Relaxed structures from a DFT study of a vacancy of O next to interstitial H in HfZrO4 (Pc)

They can include metastable forms and reference structures, such as a clean host or a free molecule. Learned potentials proposed many of the starting structures, and made any amorphous part.

A periodic cell (HHf24O95Zr24, charge -3), relaxed in DD-r2SCAN (20.5% exact exchange):
144
Lattice="-5.2573 -10.0683 5.0593 -5.2122 5.0342 -10.1186 5.2723 -5.0342 -10.1186" pbc="T T T"
Zr -0.143 -1.203 -17.729
O -1.301 -4.853 -16.453
O -1.33 0.186 -16.461
O -0.721 -2.21 -15.944
O -3.08 -3.183 -15.259
Hf -2.392 -6.184 -15.201
Hf 0.193 -3.888 -15.217
Hf -2.48 -1.221 -15.206
O -3.841 -5.332 -13.882
O -1.167 -4.866 -13.932
O -3.834 -0.225 -13.887
O -1.189 0.183 -13.944
O -1.897 -7.209 -13.361
O 0.704 -2.87 -13.391
O -4.546 -7.953 -13.325
O -4.617 -2.96 -13.183
O -1.907 -2.095 -13.232
Zr -2.757 -8.883 -12.651
Zr -0.126 -6.21 -12.65
Zr -2.781 -3.849 -12.726
Zr -2.759 1.148 -12.652
Zr -5.363 -6.207 -12.642
Zr 2.486 -3.84 -12.648
Zr -0.133 -1.184 -12.639
O -3.984 -10.282 -11.382
O -1.362 -9.887 -11.4
O -3.975 -5.235 -11.361
O 1.234 -5.217 -11.384
O -1.376 -4.851 -11.421
O 3.865 -4.852 -11.387
O -4.011 -0.184 -11.358
O -1.366 0.199 -11.375
O -3.293 -7.906 -10.806
O -5.921 -7.215 -10.797
O -0.681 -7.22 -10.844
O -3.283 -2.869 -10.797
O 1.933 -2.857 -10.845
O -5.948 -2.185 -10.791
O -0.649 -2.166 -10.772
O -3.287 2.176 -10.833
Hf 0.208 -8.928 -10.178
Hf -2.43 -11.246 -10.126
Hf -5.041 -8.92 -10.132
Hf -2.375 -6.186 -10.099
Hf 2.825 -6.235 -10.121
Hf -5.019 -3.859 -10.128
Hf 0.179 -3.901 -10.085
Hf -2.408 -1.187 -10.116
Hf -5.062 1.181 -10.094
O -3.809 -10.264 -8.866
O -1.186 -9.869 -8.895
O 1.476 -5.22 -8.854
O 4.059 -4.866 -8.872
O -6.42 -4.843 -8.859
O -1.256 -4.785 -8.907
O -3.741 -0.179 -8.854
O -6.299 0.05 -8.927
O -1.153 0.196 -8.864
O -3.814 -5.272 -8.848
H 0.905 -7.75 -8.672
O 3.484 -7.328 -8.524
O -1.913 -12.217 -8.312
O -4.518 -7.923 -8.292
O -7.152 -7.201 -8.289
O -1.793 -7.248 -8.294
O -4.517 -2.896 -8.311
O 0.716 -2.871 -8.302
O -7.176 -2.164 -8.269
O -1.91 -2.134 -8.269
O -4.475 2.16 -8.31
Zr -0.114 -11.17 -7.58
Zr -2.736 -8.885 -7.603
Zr -5.373 -6.215 -7.598
Zr -2.712 -3.898 -7.605
Zr 2.478 -3.877 -7.575
Zr -8.003 -3.847 -7.568
Zr -5.364 -1.179 -7.596
Zr -0.123 -1.177 -7.591
Zr -2.733 1.173 -7.598
Zr 0.094 -6.512 -7.38
Zr 2.286 -8.642 -7.328
O 1.29 -10.399 -6.27
O -4.005 -10.248 -6.315
O -1.41 -9.921 -6.321
O -9.258 -5.23 -6.324
O -3.999 -5.219 -6.326
O -6.624 -4.865 -6.33
O -1.38 -4.834 -6.29
O -3.976 -0.197 -6.327
O -1.364 0.203 -6.32
O 1.249 -5.14 -6.237
O -0.699 -12.26 -5.762
O -3.269 -7.883 -5.767
O -5.913 -7.206 -5.754
O -3.314 -2.854 -5.759
O 1.914 -2.819 -5.768
O -5.948 -2.2 -5.776
O -0.691 -2.155 -5.763
O -3.331 2.174 -5.771
O -8.539 -2.909 -5.718
O -0.618 -7.11 -5.463
Hf 0.181 -13.933 -5.056
Hf -2.442 -11.256 -5.052
Hf -5.037 -8.9 -5.066
Hf 0.202 -8.923 -5.07
Hf -7.68 -6.21 -5.069
Hf -5.052 -3.86 -5.076
Hf 0.157 -3.858 -5.052
Hf -2.434 -1.162 -5.077
Hf -2.425 -6.173 -5.043
O -3.818 -10.257 -3.795
O -1.238 -9.888 -3.799
O -9.061 -5.242 -3.807
O -3.835 -5.22 -3.805
O -6.441 -4.848 -3.816
O -1.223 -4.81 -3.773
O -3.823 -0.184 -3.812
O -1.201 0.207 -3.808
O -7.15 -7.193 -3.26
O -4.555 -2.877 -3.27
O 0.711 -2.863 -3.258
O -1.929 -2.15 -3.279
O -1.923 -12.249 -3.244
O -4.546 -7.915 -3.247
O -1.993 -7.145 -3.173
Zr -5.395 -6.215 -2.553
Zr -2.761 -8.881 -2.513
Zr -0.185 -6.231 -2.505
Zr -2.771 -3.848 -2.546
Zr -0.159 -1.172 -2.547
O -4.014 -10.236 -1.254
O -1.394 -9.892 -1.255
O -4.026 -5.237 -1.266
O -1.43 -4.843 -1.255
O -3.364 -2.844 -0.793
O -0.704 -2.198 -0.805
O -3.332 -7.877 -0.677
O -5.965 -7.211 -0.725
Hf -2.444 -11.239 0.012
Hf -5.058 -8.874 0.006
Hf -2.448 -6.161 0.064
O -3.832 -10.235 1.262
O -3.851 -5.07 1.277
O -4.559 -7.862 1.814

A periodic cell (HHf24O95Zr24, charge -1), relaxed in r2SCAN:
144
Lattice="-5.2808 -10.1022 5.078 -5.2348 5.0511 -10.1561 5.2962 -5.0511 -10.1561" pbc="T T T"
Zr -0.12 -1.158 -17.823
O -1.355 0.201 -16.556
O -1.348 -4.846 -16.486
O -0.656 -2.171 -15.928
Hf -2.407 -1.156 -15.252
Hf -4.957 -8.87 -15.221
Hf -2.396 -6.196 -15.233
Hf 0.24 -3.857 -15.208
O -3.799 -5.24 -13.963
O -1.169 -4.854 -13.962
O -3.792 -0.191 -13.96
O -1.17 0.195 -14
O -4.525 -7.932 -13.359
O -1.906 -7.217 -13.414
O -4.541 -2.892 -13.407
O 0.746 -2.906 -13.386
O -1.906 -2.164 -13.422
Zr -2.735 -8.927 -12.659
Zr -5.391 -6.224 -12.68
Zr -0.122 -6.241 -12.7
Zr -2.75 -3.865 -12.691
Zr -0.111 -1.194 -12.721
Zr -2.78 1.206 -12.696
Zr 2.574 -3.981 -12.605
H 4.416 -4.297 -11.689
O -4.013 -10.299 -11.415
O -1.373 -9.932 -11.39
O -4.009 -5.237 -11.407
O 1.207 -5.249 -11.368
O -1.388 -4.865 -11.411
O -4.01 -0.188 -11.409
O -1.368 0.191 -11.434
O -0.691 -7.257 -10.863
O -3.317 -2.853 -10.868
O -5.953 -2.186 -10.86
O -0.667 -2.184 -10.874
O -3.307 -7.92 -10.837
O -5.944 -7.23 -10.84
O 2.041 -2.942 -10.783
O -3.318 2.178 -10.837
Hf -5.058 -8.933 -10.168
Hf 0.2 -8.95 -10.154
Hf 2.748 -6.261 -10.199
Hf -5.06 -3.872 -10.152
Hf -2.425 -1.16 -10.17
Hf -2.415 -11.312 -10.112
Hf -2.422 -6.226 -10.148
Hf 0.194 -3.868 -10.144
Hf -5.063 1.181 -10.149
O 4.062 -4.84 -9.05
O -3.815 -10.292 -8.891
O -1.177 -9.909 -8.873
O -3.81 -5.238 -8.888
O 1.425 -5.239 -8.867
O -6.436 -4.858 -8.882
O -1.182 -4.859 -8.887
O -3.817 -0.184 -8.893
O -6.445 0.196 -8.884
O -1.19 0.198 -8.902
O -1.923 -2.163 -8.361
O -1.889 -12.268 -8.297
O -4.556 -7.944 -8.331
O 0.716 -7.923 -8.349
O -7.189 -7.202 -8.322
O -1.92 -7.212 -8.324
O 3.346 -7.201 -8.297
O -4.552 -2.879 -8.341
O 0.705 -2.873 -8.336
O -7.173 -2.167 -8.337
O -4.552 2.175 -8.326
Zr -0.138 -11.298 -7.597
Zr -2.763 -8.925 -7.617
Zr 2.502 -8.905 -7.609
Zr -5.392 -6.238 -7.614
Zr -0.127 -6.224 -7.601
Zr -8.025 -3.879 -7.625
Zr -2.764 -3.863 -7.612
Zr 2.481 -3.862 -7.64
Zr -5.395 -1.177 -7.608
Zr -0.142 -1.17 -7.622
Zr -2.77 1.184 -7.609
O -4.01 -10.324 -6.339
O 1.262 -10.273 -6.333
O -1.391 -9.889 -6.327
O -9.239 -5.264 -6.288
O -4.02 -5.248 -6.337
O 1.237 -5.22 -6.318
O -6.638 -4.854 -6.33
O -1.4 -4.863 -6.332
O -4.022 -0.178 -6.333
O -1.388 0.189 -6.339
O -3.339 -7.924 -5.789
O 1.926 -7.899 -5.777
O -5.967 -7.243 -5.782
O -0.699 -7.245 -5.78
O -3.355 -2.86 -5.812
O 1.935 -2.86 -5.774
O -8.564 -2.837 -5.8
O -5.958 -2.176 -5.776
O -0.709 -2.198 -5.837
O -3.322 2.179 -5.768
O -0.633 -12.18 -5.671
Hf -2.429 -11.277 -5.065
Hf -5.073 -8.942 -5.094
Hf 0.189 -8.935 -5.076
Hf -7.7 -6.224 -5.074
Hf -2.438 -6.236 -5.083
Hf -5.08 -3.881 -5.08
Hf -2.444 -1.184 -5.08
Hf 0.18 -3.839 -5.037
O -3.834 -10.291 -3.815
O -1.204 -9.899 -3.799
O -3.83 -5.254 -3.823
O -9.083 -5.224 -3.793
O -6.459 -4.868 -3.801
O -1.187 -4.912 -3.817
O -3.84 -0.249 -3.798
O -1.228 0.178 -3.809
O -1.912 -2.283 -3.378
O -4.576 -7.944 -3.268
O -1.943 -7.226 -3.251
O -4.582 -2.908 -3.252
O -1.945 -12.244 -3.212
O -7.207 -7.216 -3.243
O 0.678 -2.874 -3.228
Zr -2.782 -3.891 -2.566
Zr -2.788 -8.921 -2.533
Zr -5.417 -6.252 -2.529
Zr -0.144 -6.24 -2.534
Zr -0.262 -1.121 -2.414
O -4.043 -10.296 -1.256
O -4.042 -5.27 -1.256
O -1.401 -4.848 -1.254
O -1.409 -9.908 -1.245
O -3.349 -7.914 -0.713
O -5.979 -7.255 -0.701
O -3.361 -2.904 -0.733
O -0.729 -2.137 -0.632
Hf -2.47 -11.273 0.013
Hf -5.086 -8.942 0.022
Hf -2.463 -6.226 0.004
O -3.835 -10.255 1.265
O -3.84 -5.23 1.268
O -4.548 -7.902 1.794

A periodic cell (HHf24O95Zr24, charge -2, net moment 1 μB), relaxed in r2SCAN:
144
Lattice="-5.2808 -10.1022 5.078 -5.2348 5.0511 -10.1561 5.2962 -5.0511 -10.1561" pbc="T T T"
Zr -0.113 -1.193 -17.783
O -1.338 -4.83 -16.52
O -1.327 0.207 -16.493
O -0.655 -2.161 -15.927
O -3.198 -2.956 -15.631
Hf -2.397 -6.201 -15.266
Hf 0.199 -3.89 -15.271
Hf -2.386 -1.154 -15.192
O -3.82 -5.275 -13.956
O -1.179 -4.852 -13.986
O -1.165 0.198 -13.961
O -3.813 -0.196 -13.945
O -4.552 -7.948 -13.397
O -1.906 -7.214 -13.422
O 0.714 -2.893 -13.421
O -4.583 -2.922 -13.318
O -1.911 -2.123 -13.323
Zr -2.763 -8.903 -12.711
Zr -5.385 -6.214 -12.702
Zr -0.125 -6.224 -12.712
Zr -2.784 -3.867 -12.721
Zr 2.506 -3.861 -12.694
Zr -0.113 -1.199 -12.673
Zr -2.765 1.179 -12.682
O -1.373 -9.925 -11.454
O -3.993 -10.297 -11.42
O -4.001 -5.243 -11.406
O 1.244 -5.249 -11.417
O -1.377 -4.867 -11.445
O 3.877 -4.874 -11.416
O -4.018 -0.197 -11.406
O -1.376 0.192 -11.404
O -3.312 -7.918 -10.86
O -0.694 -7.254 -10.906
O 1.939 -2.87 -10.873
O -3.312 2.19 -10.868
O -5.945 -7.23 -10.841
O -3.306 -2.875 -10.836
O -5.965 -2.188 -10.845
O -0.665 -2.19 -10.82
Hf 0.187 -8.967 -10.256
Hf -2.439 -11.282 -10.17
Hf -5.048 -8.928 -10.166
Hf -5.053 -3.867 -10.151
Hf -2.417 -1.187 -10.151
Hf -5.074 1.161 -10.152
Hf -2.397 -6.21 -10.149
Hf 2.825 -6.246 -10.149
Hf 0.187 -3.92 -10.122
O -6.391 0.12 -8.953
O -3.822 -10.306 -8.893
O -1.204 -9.895 -8.939
O -3.824 -5.273 -8.888
O 1.472 -5.24 -8.888
O -6.451 -4.857 -8.895
O -1.225 -4.854 -8.921
O 4.091 -4.856 -8.896
O -3.782 -0.184 -8.891
O -1.167 0.191 -8.887
H 0.817 -7.813 -8.739
O 3.368 -7.21 -8.361
O -1.925 -12.26 -8.347
O -4.545 -7.945 -8.328
O -1.862 -7.27 -8.348
O -7.19 -7.217 -8.328
O -4.548 -2.892 -8.334
O 0.716 -2.893 -8.323
O -7.209 -2.158 -8.323
O -1.919 -2.155 -8.311
O -4.544 2.156 -8.335
Zr -0.135 -11.213 -7.618
Zr -2.761 -8.931 -7.625
Zr -5.398 -6.232 -7.628
Zr -8.044 -3.854 -7.607
Zr -2.728 -3.906 -7.633
Zr 2.497 -3.898 -7.613
Zr -5.41 -1.157 -7.635
Zr -0.125 -1.187 -7.61
Zr -2.756 1.175 -7.622
Zr 2.24 -8.756 -7.501
Zr -0.024 -6.503 -7.499
O -4.015 -5.238 -6.352
O -6.651 -4.87 -6.355
O 1.295 -10.423 -6.295
O -4.03 -10.291 -6.328
O -1.428 -9.961 -6.336
O 1.31 -5.267 -6.294
O -9.298 -5.249 -6.341
O -1.362 -4.86 -6.334
O -4.007 -0.201 -6.348
O -1.38 0.192 -6.336
O -0.707 -12.305 -5.783
O -3.312 -7.91 -5.787
O -5.955 -7.236 -5.782
O -3.317 -2.874 -5.772
O 1.93 -2.862 -5.783
O -5.966 -2.187 -5.801
O -0.688 -2.186 -5.773
O -3.337 2.18 -5.794
O -8.573 -2.907 -5.75
O -0.68 -7.169 -5.575
Hf 0.185 -13.975 -5.082
Hf -2.453 -11.301 -5.063
Hf -5.069 -8.93 -5.082
Hf 0.199 -8.94 -5.131
Hf -7.713 -6.219 -5.093
Hf -2.443 -6.201 -5.075
Hf -5.073 -3.867 -5.102
Hf 0.192 -3.906 -5.1
Hf -2.439 -1.176 -5.089
O -3.834 -10.298 -3.805
O -1.221 -9.909 -3.819
O -9.095 -5.252 -3.817
O -3.85 -5.238 -3.828
O -6.468 -4.858 -3.838
O -1.211 -4.835 -3.81
O -3.836 -0.188 -3.826
O -1.197 0.199 -3.813
O -4.573 -7.946 -3.262
O -7.202 -7.219 -3.276
O -4.58 -2.888 -3.277
O 0.694 -2.885 -3.264
O -1.945 -2.152 -3.263
O -1.935 -12.277 -3.245
O -1.989 -7.177 -3.204
Zr -5.424 -6.242 -2.574
Zr -2.781 -3.867 -2.565
Zr -2.773 -8.915 -2.532
Zr -0.171 -6.247 -2.536
Zr -0.158 -1.187 -2.542
O -4.034 -10.284 -1.251
O -1.404 -9.917 -1.26
O -4.038 -5.265 -1.289
O -1.422 -4.858 -1.274
O -3.361 -2.872 -0.764
O -3.346 -7.91 -0.685
O -5.989 -7.239 -0.727
O -0.718 -2.201 -0.723
Hf -2.458 -11.278 0.002
Hf -5.083 -8.909 0.009
Hf -2.458 -6.192 0.026
O -3.847 -10.283 1.27
O -3.898 -5.144 1.25
O -4.587 -7.901 1.822

A periodic cell (HHf24O95Zr24, charge -3), relaxed in r2SCAN:
144
Lattice="-5.2808 -10.1022 5.078 -5.2348 5.0511 -10.1561 5.2962 -5.0511 -10.1561" pbc="T T T"
Zr -0.141 -1.206 -17.795
O -1.309 -4.866 -16.513
O -1.335 0.192 -16.516
O -0.717 -2.214 -15.996
Hf -2.399 -6.204 -15.261
Hf 0.196 -3.899 -15.277
O -3.108 -3.169 -15.344
Hf -2.48 -1.214 -15.258
O -1.17 -4.876 -13.984
O -1.188 0.185 -13.994
O -3.851 -5.347 -13.934
O -3.844 -0.226 -13.936
O -4.567 -7.979 -13.376
O -1.908 -7.229 -13.411
O 0.705 -2.883 -13.44
O -1.915 -2.104 -13.287
O -4.634 -2.967 -13.24
Zr -2.792 -3.863 -12.77
Zr -2.767 -8.912 -12.702
Zr -5.385 -6.228 -12.69
Zr -0.125 -6.23 -12.701
Zr 2.499 -3.853 -12.698
Zr -0.131 -1.19 -12.687
Zr -2.769 1.154 -12.698
O -1.385 -4.867 -11.459
O -4.002 -10.316 -11.42
O -1.369 -9.919 -11.44
O -3.996 -5.252 -11.399
O 1.237 -5.236 -11.423
O 3.88 -4.867 -11.426
O -4.031 -0.185 -11.395
O -1.374 0.199 -11.413
O -0.683 -7.246 -10.883
O 1.942 -2.865 -10.882
O -3.3 2.186 -10.869
O -3.308 -7.928 -10.846
O -5.946 -7.241 -10.832
O -3.3 -2.874 -10.834
O -5.974 -2.195 -10.83
O -0.653 -2.18 -10.81
Hf -2.439 -11.283 -10.167
Hf 0.21 -8.959 -10.221
Hf -5.059 -8.949 -10.171
Hf 2.839 -6.256 -10.162
Hf -5.042 -3.871 -10.165
Hf -2.415 -1.191 -10.155
Hf -2.384 -6.208 -10.14
Hf 0.182 -3.917 -10.124
Hf -5.081 1.184 -10.136
O -6.325 0.057 -8.96
O -3.821 -10.302 -8.898
O -1.188 -9.896 -8.929
O -3.825 -5.292 -8.881
O 1.487 -5.244 -8.887
O -6.444 -4.856 -8.89
O 4.082 -4.878 -8.904
O -1.249 -4.809 -8.935
O -3.753 -0.183 -8.885
O -1.153 0.198 -8.895
H 0.892 -7.79 -8.699
O 3.484 -7.342 -8.546
O -1.925 -12.255 -8.343
O -4.542 -7.953 -8.323
O -1.812 -7.269 -8.328
O -7.187 -7.223 -8.32
O -4.54 -2.907 -8.341
O 0.716 -2.886 -8.332
O -7.211 -2.167 -8.301
O -1.919 -2.142 -8.301
O -4.504 2.163 -8.341
Zr -0.114 -11.203 -7.611
Zr -2.748 -8.916 -7.632
Zr -5.396 -6.236 -7.628
Zr -8.038 -3.859 -7.598
Zr -2.722 -3.913 -7.635
Zr 2.491 -3.893 -7.606
Zr -5.386 -1.181 -7.626
Zr -0.122 -1.182 -7.62
Zr -2.744 1.177 -7.628
Zr 2.29 -8.677 -7.371
Zr 0.078 -6.527 -7.423
O -6.655 -4.88 -6.35
O 1.297 -10.435 -6.289
O -4.026 -10.286 -6.333
O -1.419 -9.954 -6.338
O -9.301 -5.249 -6.344
O -4.018 -5.237 -6.347
O 1.255 -5.168 -6.258
O -1.387 -4.848 -6.31
O -3.995 -0.198 -6.347
O -1.372 0.204 -6.34
O -0.702 -12.303 -5.779
O -3.287 -7.907 -5.785
O -5.94 -7.234 -5.774
O -3.328 -2.861 -5.778
O 1.924 -2.83 -5.785
O -5.974 -2.208 -5.796
O -0.693 -2.166 -5.782
O -3.345 2.185 -5.79
O -8.576 -2.917 -5.737
O -0.629 -7.146 -5.499
Hf 0.184 -13.979 -5.077
Hf -2.452 -11.297 -5.07
Hf 0.202 -8.956 -5.091
Hf -5.058 -8.93 -5.086
Hf -7.712 -6.229 -5.09
Hf -2.433 -6.196 -5.065
Hf -5.072 -3.872 -5.098
Hf 0.161 -3.872 -5.073
Hf -2.442 -1.166 -5.098
O -3.83 -10.295 -3.807
O -1.237 -9.92 -3.811
O -9.097 -5.262 -3.819
O -3.847 -5.24 -3.82
O -6.465 -4.861 -3.831
O -1.222 -4.827 -3.787
O -3.836 -0.188 -3.826
O -1.201 0.211 -3.821
O -1.936 -12.289 -3.254
O -4.569 -7.944 -3.26
O -7.187 -7.215 -3.273
O -4.579 -2.889 -3.282
O 0.71 -2.875 -3.269
O -1.941 -2.155 -3.289
O -2.001 -7.17 -3.19
Zr -5.418 -6.236 -2.566
Zr -2.782 -3.861 -2.559
Zr -0.158 -1.176 -2.558
Zr -2.772 -8.912 -2.524
Zr -0.183 -6.251 -2.516
O -4.034 -10.272 -1.254
O -1.403 -9.925 -1.255
O -4.044 -5.259 -1.269
O -1.438 -4.859 -1.257
O -3.377 -2.854 -0.793
O -0.706 -2.208 -0.802
O -3.345 -7.901 -0.677
O -5.991 -7.238 -0.726
Hf -2.454 -11.278 0.011
Hf -5.078 -8.902 0.005
Hf -2.458 -6.181 0.061
O -3.844 -10.273 1.268
O -3.862 -5.088 1.281
O -4.582 -7.888 1.819
